Relaxed structures: Pt3Ni on amorphous HfSiO4

The learned potential PET-MAD made the oxide and the electrode by melting and quenching. DFT then relaxed the atoms toward forces of 0.1 eV/Å.

A periodic stack of oxide and electrode (Hf19Ni22O76Pt65Si19), relaxed in r2SCAN:
201
Lattice="10.5 0 0 0 10.5 0 0 0 27.3802" pbc="T T T"
O 6.418 2.367 0.261
O 2.26 9.441 0.346
Si 10.384 1.968 0.428
O 7.267 7.674 0.434
Hf 9.302 8.789 0.501
O 9.838 6.994 0.88
O 5.207 9.452 0.876
O 3.922 6.81 1.112
O 5.867 5.096 1.259
Hf 5.857 1.095 1.548
Si 6.513 8.689 1.458
O 7.569 9.956 1.498
O 3.657 1.109 1.792
O 3.318 4.2 1.808
O 8.757 4.824 1.879
Si 4.346 5.454 1.859
Hf 1.763 0.074 1.982
O 10.445 1.734 2.009
O 10.29 9.702 1.976
Si 9.667 6.117 2.238
Hf 7.129 3.841 2.363
O 7.63 1.798 2.574
O 5.388 2.612 2.827
O 0.593 5.907 2.939
O 6.364 8.024 2.908
Hf 3.455 2.659 3.067
O 2.525 9.19 3.127
Hf 9.013 0.504 3.203
O 8.851 7.112 3.268
O 4.453 5.739 3.448
O 1.826 1.237 3.749
Si 7.649 7.952 3.954
O 6.875 4.676 4.064
O 8.148 9.451 4.167
Si 2.555 8.742 4.677
O 9.682 4.675 4.839
O 9.464 1.208 4.939
Hf 0.659 6.13 4.914
Si 3.901 6.113 4.916
O 3.774 7.725 5.018
O 3.571 2.293 5.083
O 1.148 8.071 5.074
O 2.474 5.41 5.189
O 7.161 7.082 5.228
Si 2.425 1.18 5.299
Si 6.653 5.543 5.393
O 2.941 10.108 5.562
O 5.106 5.585 5.886
Si 9.217 4.722 6.373
O 1.338 1.407 6.481
O 7.548 4.789 6.555
Hf 9.802 1.513 6.832
O 10.015 6.097 6.777
O 9.671 3.406 7.152
Ni 3.471 9.887 7.544
Pt 5.018 1.459 7.941
Ni 6.544 3.88 8.227
Ni 1.683 0.721 8.334
Pt 7.549 0.976 8.289
Pt 6.028 6.78 8.349
Pt 5.811 9.412 8.359
Ni 10.006 6.887 8.534
Pt 1.367 8.684 8.654
Pt 9.802 10.355 9.019
Pt 8.102 8.389 9.249
Pt 3.022 2.658 9.287
Pt 1.821 6.193 9.275
Pt 3.824 7.857 9.3
Pt 4.255 5.097 9.395
Pt 7.974 5.575 9.561
Pt 3.751 0.054 9.913
Pt 0.354 2.188 9.925
Pt 8.198 2.841 10.014
Pt 10.332 4.709 9.983
Pt 5.506 2.751 10.138
Ni 10.216 8.001 10.593
Pt 6.54 0.071 10.753
Pt 1.275 10.284 10.821
Pt 6.223 7.381 10.867
Pt 2.284 4.392 11.144
Pt 9.098 0.837 11.596
Ni 2.416 1.85 11.552
Pt 6.317 4.814 11.626
Pt 2.143 7.772 11.562
Ni 4.122 6.16 11.766
Ni 8.371 6.577 11.789
Pt 4.54 8.955 11.935
Ni 8.041 8.947 11.981
Ni 8.789 4.204 12.053
Pt 0.242 6.04 12.22
Ni 6.808 2.441 12.28
Pt 4.627 1.035 12.367
Ni 4.257 3.523 12.378
Pt 0.464 3.058 12.604
Pt 10.344 9.357 12.815
Pt 2.449 9.999 13.26
Pt 6.388 7.537 13.496
Pt 7.111 0.226 13.557
Pt 8.724 2.318 13.801
Pt 2.083 4.844 13.894
Ni 7.279 5.087 13.93
Ni 3.821 7.534 13.858
Pt 2.687 1.997 14.037
Pt 9.048 7.399 14.045
Ni 0.384 0.942 14.106
Pt 4.824 5.226 14.125
Pt 1.312 7.486 14.14
Pt 5.423 2.513 14.467
Pt 9.775 4.766 14.474
Ni 5.011 9.743 14.489
Ni 0.706 2.952 15.53
Pt 10.356 9.283 15.509
Pt 7.451 8.854 15.613
Pt 7.552 3.417 15.824
Ni 5.34 7.176 15.757
Pt 2.863 9.047 15.753
Pt 3.394 3.684 15.873
Pt 2.944 6.318 15.996
Ni 3.964 0.95 16.132
Pt 9.266 1.094 16.081
Pt 7.846 6.113 16.125
Pt 6.622 0.815 16.256
Pt 1.456 0.771 16.501
Pt 0.125 6.488 16.454
Ni 5.365 2.916 17.08
Pt 5.226 9.266 17.183
Pt 9.464 4.345 17.471
Pt 1.564 4.535 17.592
Pt 8.885 8.149 17.712
Pt 1.033 8.547 17.863
Pt 6.194 6.954 18.021
Pt 3.034 2.349 18.216
Pt 6.905 4.444 18.196
Pt 4.183 4.916 18.2
Pt 3.506 7.559 18.213
Ni 9.829 10.448 18.193
Pt 8.095 1.961 18.335
Pt 0.271 2.292 18.3
Pt 3.055 10.216 18.366
Ni 7.344 9.971 18.451
Pt 5.429 1.131 18.684
O 6.008 6.755 20.3
O 7.128 9.394 20.356
O 4.951 0.896 20.849
Hf 4.636 5.43 20.923
O 2.723 6.025 20.974
O 5.88 3.853 21.092
Si 6.764 7.935 21.067
O 2.478 0.064 21.621
O 8.192 7.367 21.598
O 0.27 6.891 21.659
O 10.055 9.405 21.695
Si 3.694 1.092 21.835
Si 1.549 5.973 22.044
Hf 6.372 10.408 21.976
O 7.425 1.706 22.114
Si 9.617 7.9 22.077
O 3.207 2.564 22.221
O 5.765 8.503 22.2
Si 6.796 3.295 22.254
O 1.054 4.473 22.324
O 0.308 1.803 22.53
O 8.271 3.962 22.54
Hf 0.89 10.378 22.734
O 4.65 5.74 22.909
O 4.561 0.46 23.212
Hf 9.089 2.36 23.302
Hf 1.783 3.139 23.525
O 2.022 6.543 23.529
O 7.617 9.73 23.506
O 6.054 3.199 23.678
O 9.52 7.96 23.781
O 1.437 9.129 24.174
O 2.364 1.17 24.473
Si 8.099 8.555 24.479
O 10.184 0.505 24.727
Si 3.937 0.657 24.727
O 10.185 3.407 24.653
Hf 3.846 5.858 24.667
O 2.784 4.209 24.779
O 7.929 1.699 25.018
O 7.487 7.194 25.022
Hf 0.816 7.277 25.033
O 4.823 1.623 25.604
Hf 6.244 2.996 25.624
O 3.615 9.832 25.609
Si 8.86 0.541 25.656
O 10.274 5.753 25.736
O 5.334 4.771 25.803
Si 9.626 4.305 25.924
O 5.064 7.242 25.919
O 8.267 9.51 25.88
O 7.972 4.448 26.029
O 2.52 7.099 25.989
Hf 1.544 10.253 25.95
O 0.157 8.774 26.388
Hf 6.658 6.163 26.487
O 9.246 0.899 27.192
O 10.115 3.439 27.226
Hf 3.783 8.219 27.163
O 1.269 1.288 27.285

A periodic stack of oxide and electrode (Hf19Ni22O76Pt65Si19), relaxed in r2SCAN:
201
Lattice="10.5 0 0 0 10.5 0 0 0 27.2539" pbc="T T T"
Hf 9.773 4.223 0.142
O 2.398 9.874 0.258
O 8.72 0.484 0.429
O 5.044 0.316 0.486
O 1.2 3.793 0.492
O 1.589 7.04 0.532
O 3.634 4.744 0.566
Hf 5.593 8.883 0.908
O 7.401 8.289 1.01
O 3.297 2.1 1.107
Si 2.634 3.645 1.172
Hf 1.027 8.858 1.224
Hf 8.479 6.803 1.647
O 9.558 2.614 1.739
Si 9.447 1.012 1.755
O 5.917 3.25 1.949
O 0.356 0.258 2.041
O 9.467 4.996 2.13
Hf 5.024 1.588 2.239
O 6.85 5.784 2.214
O 4.42 8.113 2.323
O 9.962 7.937 2.648
O 6.244 10.43 2.627
O 2.566 3.863 2.771
Si 6.35 4.463 2.975
O 2.213 9.39 3.076
O 8.663 0.744 3.151
Hf 9.472 3.647 3.616
Si 3.502 8.459 3.554
Si 7.423 10.33 3.732
O 7.539 3.788 3.855
O 7.893 8.789 3.935
O 5.099 4.821 3.963
Hf 1.042 0.253 4.107
O 0.864 2.327 4.09
O 4.734 1.736 4.174
Si 1.805 3.713 4.165
Si 9.422 8.258 4.188
O 0.627 4.816 4.333
O 2.826 7.214 4.349
O 4.343 9.335 4.628
O 10.289 9.461 4.821
O 9.342 6.906 5.04
O 7.132 0.537 5.132
O 2.943 3.822 5.296
Si 4.41 4.558 5.395
O 2.301 0.175 5.575
O 9.396 3.78 5.787
Hf 5.733 1.627 5.909
Si 2.907 6.957 5.966
Si 3.573 9.787 5.993
Hf 10.155 5.568 6.246
O 4.16 5.955 6.181
O 5.385 3.612 6.281
O 1.517 6.342 6.476
O 3.176 8.387 6.708
O 4.604 0.225 6.799
Pt 9.375 3.118 7.822
Pt 9.343 0.231 7.923
Pt 7.03 7.925 7.858
Ni 7.336 1.636 8.228
Ni 5.565 3.473 8.185
Ni 5.734 10.226 8.262
Pt 1.098 1.521 8.525
Pt 8.638 5.834 8.522
Ni 9.315 8.308 8.581
Pt 0.792 6.604 8.679
Pt 1.02 9.371 8.723
Ni 1.102 4.032 8.762
Pt 6.024 5.849 9.084
Pt 3.288 2.754 9.204
Pt 3.215 5.389 9.304
Ni 5.361 8.307 9.647
Pt 3.3 0.1 9.668
Pt 3.017 8.002 9.665
Ni 7.37 3.659 9.797
Pt 7.509 9.677 9.789
Pt 5.677 1.674 9.954
Pt 9.353 1.706 10.106
Pt 9.748 4.326 10.405
Ni 5.038 4.101 10.477
Pt 9.799 6.975 10.827
Pt 10.021 9.654 10.857
Pt 7.138 7.25 11.115
Pt 1.364 1.118 11.152
Ni 4.531 6.563 11.214
Pt 1.849 3.78 11.314
Pt 1.907 6.436 11.399
Pt 5.214 9.975 11.542
Pt 7.531 0.83 11.791
Pt 3.867 1.907 11.894
Ni 6.159 2.92 12.197
Pt 7.791 4.793 12.163
Pt 3.289 8.549 12.394
Pt 10.014 2.603 12.478
Pt 4.188 4.46 12.765
Pt 0.119 5.17 12.93
Pt 0.461 8.143 12.923
Ni 8.674 7.016 13.187
Ni 1.64 10.293 13.173
Pt 9.529 0.033 13.316
Pt 5.851 6.478 13.343
Pt 7.025 8.993 13.344
Pt 1.919 2.227 13.647
Pt 5.44 0.977 13.813
Pt 7.901 2.304 13.941
Pt 2.843 6.364 13.979
Ni 6.302 4.22 14.339
Pt 4.586 8.339 14.746
Pt 8.716 4.927 14.777
Ni 2.072 8.626 14.915
Pt 4.08 3.063 15.013
Pt 3.165 0.382 15.099
Pt 10.223 2.587 15.217
Pt 1.769 4.352 15.236
Pt 0.401 6.635 15.151
Ni 7.293 7.017 15.24
Pt 9.206 8.708 15.166
Ni 0.569 0.152 15.327
Ni 4.714 5.681 15.538
Ni 8.566 0.637 15.739
Pt 6.39 9.995 15.774
Pt 6.372 2.285 16.047
Pt 6.86 4.941 16.732
Pt 9.038 6.709 17.065
Pt 3.22 7.174 17.089
Pt 5.817 7.673 17.116
Pt 0.86 8.58 17.1
Pt 4.081 9.664 17.264
Ni 1.969 0.276 17.366
Pt 3.849 1.825 17.384
Pt 1.241 2.737 17.43
Pt 9.434 4.105 17.352
Pt 3.393 4.483 17.433
Pt 10.154 0.517 17.643
Pt 1.043 5.705 17.588
Pt 8.117 9.334 17.684
Ni 6.053 0.607 17.98
Pt 8.113 2.003 18.032
Pt 5.716 3.15 18.519
Pt 5.266 5.691 18.868
Ni 9.943 7.849 18.936
Ni 7.634 4.671 19.065
Pt 7.465 7.191 19.087
O 0.144 0.883 20.411
O 0.261 8.647 20.392
O 10.322 3.542 20.898
O 7.883 4.553 20.988
Si 10.109 9.995 21.051
O 4.821 2.675 21.196
O 9.966 6.223 21.181
Si 0.522 2.167 21.375
O 2.129 2.383 21.357
O 8.535 9.851 21.398
Si 9.41 4.746 21.518
Hf 5.887 4.295 21.585
Si 3.577 2.075 22.022
O 4.543 5.577 22.248
Hf 0.535 7.578 22.233
O 3.647 0.461 22.261
O 2.51 8.079 22.557
O 0.163 9.619 22.578
O 10.426 1.652 22.794
O 1.363 5.789 23.103
O 9.499 4.611 23.156
O 6.612 3.933 23.38
Hf 8.562 9.427 23.357
O 3.692 2.819 23.462
Hf 3.323 6.414 23.489
O 6.886 0.021 23.577
O 7.344 7.852 23.598
Hf 3.339 9.65 23.625
O 1.211 3.377 24.021
Si 0.405 4.732 23.957
O 9.996 7.741 24.015
O 4.669 8.005 24.038
Hf 0.662 1.552 24.612
Si 6.182 7.725 24.695
O 2.032 0.039 24.785
O 9.373 0.137 24.936
Si 6.265 0.072 25.038
O 4.633 0.22 25.024
Si 3.536 3.351 24.972
O 3.346 4.995 25.019
O 2.176 7.296 25.226
Hf 6.531 4.275 25.29
O 6.15 6.235 25.321
O 0.145 5.195 25.488
O 4.958 3.136 25.738
O 6.457 9.052 25.723
O 2.499 2.364 25.778
O 7.129 1.199 25.853
Hf 0.195 7.283 25.866
O 9.872 2.225 26.106
Si 8.73 1.028 26.156
O 7.988 3.941 26.511
Hf 3.387 0.752 26.67
Hf 3.187 6.392 26.808
O 4.56 7.699 26.97
O 10.313 8.855 26.978
O 9.328 6.298 27.197

A periodic stack of oxide and electrode (Hf19Ni22O76Pt65Si19), relaxed in r2SCAN:
201
Lattice="10.5 0 0 0 10.5 0 0 0 27.023" pbc="T T T"
O 4.736 9.332 0.119
Hf 0.4 2.003 0.244
O 8.99 1.753 0.54
O 2.48 5.235 0.461
Hf 9.338 6.128 0.639
Si 1.247 8.809 0.768
O 0.305 7.506 0.852
O 7.215 9.537 1.009
O 4.581 6.968 1.357
O 0.406 10.127 1.392
Si 4.227 8.553 1.459
O 7.922 6.945 1.579
O 2.622 8.676 1.657
O 1.372 2.284 1.982
O 6.776 2.648 2.044
O 9.874 4.736 1.983
Hf 3.502 5.528 2.033
O 3.929 3.335 2.202
Hf 7.32 8.474 2.724
O 5.119 9.06 2.717
Si 2.695 2.3 2.832
Si 5.484 3.264 2.805
Si 10.251 10.124 2.944
O 3.531 0.955 3.008
O 5.565 4.887 3.069
O 9.183 8.951 3.143
O 9.502 1.016 3.303
O 2.309 6.176 3.425
Si 9.608 4.811 3.556
Hf 7.762 1.635 3.915
O 8.024 4.604 3.892
O 1.033 9.931 3.91
O 6.847 10.425 3.923
O 10.213 6.203 4.141
O 6.771 7.028 4.142
Hf 4.768 0.032 4.22
O 5.607 2.408 4.175
O 2.41 3.039 4.254
Si 6.656 5.456 4.27
O 10.317 3.6 4.402
Si 1.248 6.402 4.629
O 3.469 9.211 4.825
Si 1.902 9.326 5.123
Si 1.213 3.545 5.231
O 1.371 7.802 5.403
O 6.122 4.74 5.62
O 1.53 5.122 5.655
O 7.596 1.906 5.853
O 4.538 1.009 6.044
Hf 5.729 2.879 6.357
O 1.765 10.375 6.37
O 1.19 2.569 6.5
O 3.824 3.28 6.85
Hf 2.888 1.457 7.204
Pt 7.457 6.459 7.355
Ni 8.251 1.167 7.553
Pt 8.36 8.972 7.821
Pt 1.705 5.536 7.926
Pt 0.128 10.354 7.854
Pt 10.319 2.506 8.243
Pt 9.843 6.755 8.244
Pt 1.565 8.158 8.314
Ni 8.416 4.324 8.38
Ni 3.764 4.201 8.475
Pt 3.908 6.794 8.607
Pt 4.086 9.405 8.649
Pt 6.567 2.612 8.887
Pt 6.129 5.175 9.19
Pt 6.511 10.47 9.155
Pt 6.247 7.807 9.266
Pt 4.322 1.387 9.491
Ni 0.075 4.638 9.477
Pt 9.067 0.371 9.818
Pt 2.061 2.835 9.758
Pt 2.004 0.082 9.861
Pt 8.779 8.213 10.301
Pt 8.93 2.986 10.438
Pt 2.342 5.42 10.43
Ni 8.609 5.647 10.383
Ni 2.274 8.097 10.578
Pt 4.489 3.708 10.85
Ni 4.599 6.306 11.041
Pt 4.695 8.874 11.128
Ni 0.508 1.646 11.205
Pt 0.279 6.729 11.414
Ni 6.766 1.709 11.512
Pt 0.205 9.58 11.611
Pt 6.928 4.226 11.702
Ni 0.458 4.032 11.769
Pt 6.882 6.912 11.835
Pt 7.129 9.7 11.803
Pt 2.899 1.683 12.235
Pt 8.955 1.03 12.497
Pt 2.652 9.547 12.625
Pt 2.597 6.851 12.789
Pt 2.651 4.217 12.894
Pt 9.048 5.289 12.879
Pt 9.051 8.031 13.052
Ni 5.097 5.404 13.239
Pt 5.078 0.156 13.279
Pt 5.184 2.86 13.261
Ni 0.831 0.929 13.471
Pt 5.045 7.911 13.546
Pt 10.016 3.029 13.877
Ni 7.2 1.397 14.156
Ni 7.448 3.8 14.193
Ni 0.417 6.496 14.17
Pt 0.581 9.098 14.406
Pt 7.226 9.381 14.516
Pt 7.151 6.529 14.567
Ni 9.373 0.319 14.886
Ni 3.355 5.597 14.912
Pt 2.827 0.438 14.952
Ni 3.234 2.971 15.012
Pt 2.896 8.145 15.083
Pt 1.229 4.409 15.375
Pt 5.233 1.62 15.629
Pt 5.45 4.362 15.55
Pt 9.175 5.126 15.587
Ni 9.178 8.101 15.596
Ni 0.71 1.814 15.678
Ni 5.121 9.57 15.909
Pt 8.511 2.347 16.057
Pt 5.023 7.058 16.311
Pt 0.754 8.259 17.068
Pt 7.267 8.256 17.104
Pt 2.586 6.291 17.155
Pt 6.796 0.28 17.33
Pt 9.422 10.245 17.309
Pt 1.642 0.234 17.415
Pt 2.573 2.78 17.435
Pt 6.868 5.623 17.388
Ni 4.273 4.536 17.634
Pt 3.347 8.778 17.6
Pt 6.297 2.953 17.715
Pt 9.35 6.58 17.711
Pt 4.223 0.727 17.837
Pt 0.752 4.697 17.936
Pt 0.056 2.152 18.055
Pt 8.709 4.035 18.255
Pt 8.229 1.593 18.991
O 0.871 5.045 20.092
O 10.355 7.916 20.23
Si 0.047 6.354 20.634
O 8.098 9.286 20.84
O 5.432 9.588 20.764
O 2.715 10.49 20.79
O 9.083 5.755 20.949
O 1.247 2.244 21.243
O 0.049 10.311 21.196
Si 9.642 8.969 21.293
O 5.738 4.379 21.408
Si 3.918 9.57 21.425
Si 1.399 0.655 21.496
O 3.491 8.024 21.513
Si 6.689 8.819 21.485
O 6.554 7.208 21.628
Hf 7.362 5.339 21.801
O 0.959 6.426 22.047
Hf 0.992 4.079 22.065
O 2.836 4.725 22.208
O 8.117 3.648 22.749
O 9.527 8.257 22.751
O 7.468 0.925 22.897
Hf 4.556 4.01 22.929
O 4.093 10.228 22.908
Hf 2.97 6.837 23.006
O 6.504 9.125 23.112
O 1.599 0.54 23.178
O 9.863 1.865 23.285
Si 8.276 2.173 23.387
O 5.38 2.339 23.427
O 10.199 4.97 23.512
O 4.746 5.906 23.568
O 1.619 8.371 23.623
O 7.388 5.865 23.837
Hf 5.744 0.505 23.882
O 1.512 3.084 23.916
Hf 0.092 7.024 23.927
Si 0.756 1.658 24.065
Hf 6.017 7.429 24.109
O 4.084 8.148 24.413
O 1.865 6.043 24.602
Hf 2.741 9.658 24.671
Hf 8.695 4.643 24.81
O 8.008 2.621 24.972
O 3.847 3.736 24.996
O 3.902 0.88 25.169
O 0.643 1.006 25.509
O 9.508 6.421 25.567
O 6.556 0.206 25.725
Hf 1.991 4.405 25.754
O 6.625 8.064 25.832
Si 3.969 2.343 25.918
O 0.128 3.773 26.266
O 1.761 9.15 26.301
O 2.538 2.527 26.674
O 5.336 2.502 26.747
Si 6.341 9.422 26.706
O 7.965 4.521 26.76
Hf 7.355 2.611 26.967

A periodic stack of oxide and electrode (Hf19Ni22O76Pt65Si19), relaxed in r2SCAN:
201
Lattice="10.5 0 0 0 10.5 0 0 0 26.6022" pbc="T T T"
Si 10.268 2.048 0.343
O 2.783 0.088 0.435
O 6.124 2.961 0.443
O 9.303 7.079 0.353
O 10.041 0.401 0.478
Hf 4.406 1.986 0.527
Si 7.626 3.246 0.906
O 1.206 5.115 0.859
O 7.896 4.808 1.062
Hf 0.479 6.9 1.262
O 6.218 7.838 1.3
O 0.956 9.072 1.729
O 8.763 9.137 1.652
O 5.515 0.792 1.85
O 0.296 2.591 1.796
Si 2.521 9.788 1.837
O 3.461 5.664 1.881
Hf 7.867 6.582 1.931
Si 10.055 10.029 1.903
O 3.648 8.678 2.02
O 3.303 2.348 2.128
Hf 2.142 3.828 2.191
O 7.825 2.288 2.337
O 9.691 6.473 2.831
Si 6.456 1.487 2.955
O 2.358 0.196 3.154
O 10.066 0.42 3.195
Hf 5.289 8.631 3.207
O 6.991 5.438 3.384
Si 3.273 6.06 3.474
O 1.684 6.588 3.507
O 7.338 7.982 3.609
O 6.949 0.158 3.801
Hf 9.854 2.35 3.777
O 0.785 3.923 3.811
O 5.887 2.562 3.997
O 3.168 4.527 4.043
O 4.442 7.027 3.99
Hf 0.067 5.725 4.547
O 4.433 9.87 4.471
Si 3.108 0.279 4.607
O 8.965 4.134 4.6
Si 7.621 5.073 4.78
Si 8.273 8.085 4.94
O 9.776 8.691 4.996
O 3.45 1.809 5.094
O 0.61 1.849 5.213
O 8.496 6.462 5.333
Si 7.318 0.186 5.406
O 8.754 0.956 5.428
Hf 2.079 3.373 5.695
O 2.011 10.157 5.663
Hf 5.318 2.809 5.898
O 6.61 4.514 5.907
O 7.356 9.107 5.863
Hf 0.002 10.392 6.024
O 1.136 5.191 6.103
O 6.179 0.963 6.226
O 3.799 3.873 6.625
Ni 2.407 0.124 7.52
Ni 6.994 5.194 7.74
Pt 9.25 3.996 7.873
Ni 0.822 5.433 7.931
Pt 4.982 0.742 8.03
Pt 1.088 2.391 8.009
Ni 5.256 6.739 8.233
Pt 1.054 8.389 8.196
Ni 4.431 4.504 8.315
Pt 4.014 8.795 8.253
Pt 9.189 9.564 8.354
Ni 9.244 1.569 8.506
Pt 6.857 2.851 8.543
Pt 9.196 6.933 8.459
Ni 6.696 8.664 8.45
Pt 2.896 6.522 8.833
Ni 0.699 0.145 9.331
Pt 7.258 0.436 9.539
Pt 3.105 0.363 9.82
Pt 2.252 4.068 9.775
Pt 4.439 2.588 9.874
Pt 7.029 6.396 9.862
Pt 9.014 4.649 10.296
Ni 4.676 5.684 10.333
Pt 0.584 6.255 10.26
Pt 0.241 2.385 10.505
Pt 5.328 9.437 10.499
Ni 10.172 8.551 10.626
Ni 7.75 8.686 10.582
Pt 2.248 8.449 10.689
Ni 8.232 2.358 10.816
Ni 6.465 4.023 10.752
Ni 9.424 0.279 11.022
Ni 2.567 2.052 11.595
Pt 6.027 1.572 11.786
Pt 2.614 5.949 11.913
Pt 4.257 3.916 12.131
Pt 8.717 6.696 12.1
Pt 4.565 7.678 12.189
Pt 0.469 4.357 12.309
Pt 3.463 10.094 12.411
Pt 6.282 5.792 12.506
Pt 0.768 9.609 12.672
Pt 8.345 4.087 12.774
Pt 8.616 9.241 12.812
Ni 6.106 9.745 12.843
Pt 0.538 1.741 13.024
Pt 8.332 1.346 13.108
Pt 0.594 6.984 13.222
Pt 4.095 1.751 13.66
Ni 6.097 3.326 13.727
Pt 2.248 3.659 14.091
Pt 4.197 5.666 14.233
Pt 2.925 8.15 14.256
Pt 6.092 7.67 14.506
Pt 10.048 4.916 14.735
Pt 8.736 7.354 14.683
Ni 9.944 0.035 14.77
Pt 2.061 0.314 14.813
Ni 7.044 5.321 14.913
Pt 8.109 2.99 15.145
Pt 4.745 10.138 15.089
Pt 7.419 10.072 15.074
Pt 1.873 5.932 15.514
Pt 0.621 8.436 15.538
Pt 0.38 2.469 15.674
Pt 4.407 3.448 15.652
Ni 4.266 7.281 16.152
Pt 6.232 1.596 16.375
Pt 8.793 1.147 16.83
Pt 2.794 9.188 16.914
Pt 2.765 1.834 17.036
Pt 8.963 8.885 16.969
Pt 6.295 8.63 17.128
Pt 6.573 4.113 17.153
Pt 9.263 4.111 17.217
Pt 0.606 0.199 17.301
Pt 7.894 6.42 17.27
Pt 10.487 6.443 17.343
Pt 1.461 4.166 17.441
Pt 4.739 0.209 17.835
Pt 5.379 6.289 18.038
Pt 2.711 6.478 18.009
Pt 4.041 3.995 18.095
Ni 0.969 8.45 18.386
Ni 4.256 8.41 18.786
Pt 2.518 10.328 19.248
O 10.118 8.21 19.777
O 6.183 1.235 20.099
O 7.931 9.754 20.124
O 4.389 3.253 20.232
Si 9.293 9.273 20.768
Si 5.723 2.586 20.894
O 5.446 9.268 20.941
Si 6.642 10.397 20.888
O 1.232 3.195 21.055
O 10.374 5.681 21.058
Si 0.06 7.234 21.083
O 2.679 0.678 21.237
O 6.938 3.594 21.201
O 10.26 10.334 21.472
Hf 2.991 2.68 21.615
O 1.377 7.959 21.61
O 9.195 7.973 21.875
O 2.748 5.051 22.023
O 4.115 7.369 22.237
Hf 1.531 9.889 22.208
O 7.088 0.229 22.395
O 5.063 2.166 22.364
Hf 0.726 4.484 22.444
Si 5.187 8.571 22.411
Si 3.799 5.909 22.876
O 6.58 7.947 22.905
Hf 6.852 4.187 23.086
O 5.137 5.123 23.238
O 4.583 9.744 23.399
O 10.349 2.968 23.5
O 8.264 5.469 23.485
O 2.329 3.096 23.579
Hf 8.271 7.394 23.697
O 0.502 6.312 23.76
O 1.559 0.649 23.901
Hf 6.155 0.968 24.017
O 2.01 8.694 24.025
Si 1.098 2.213 24.203
O 6.986 2.693 24.271
O 3.027 6.227 24.341
Si 1.625 7.175 24.491
O 9.433 8.729 24.656
Hf 3.332 9.944 25.118
O 4.43 1.122 25.228
O 7.179 0.038 25.454
O 7.103 7.739 25.521
O 0.885 2.285 25.82
O 4.549 8.634 25.897
O 1.711 7.235 26.136
O 5.108 6.105 26.237
Hf 8.402 9.238 26.191
Si 5.686 7.589 26.352
Hf 3.23 5.563 26.453
O 8.83 2.655 26.58
O 3.331 3.666 26.554
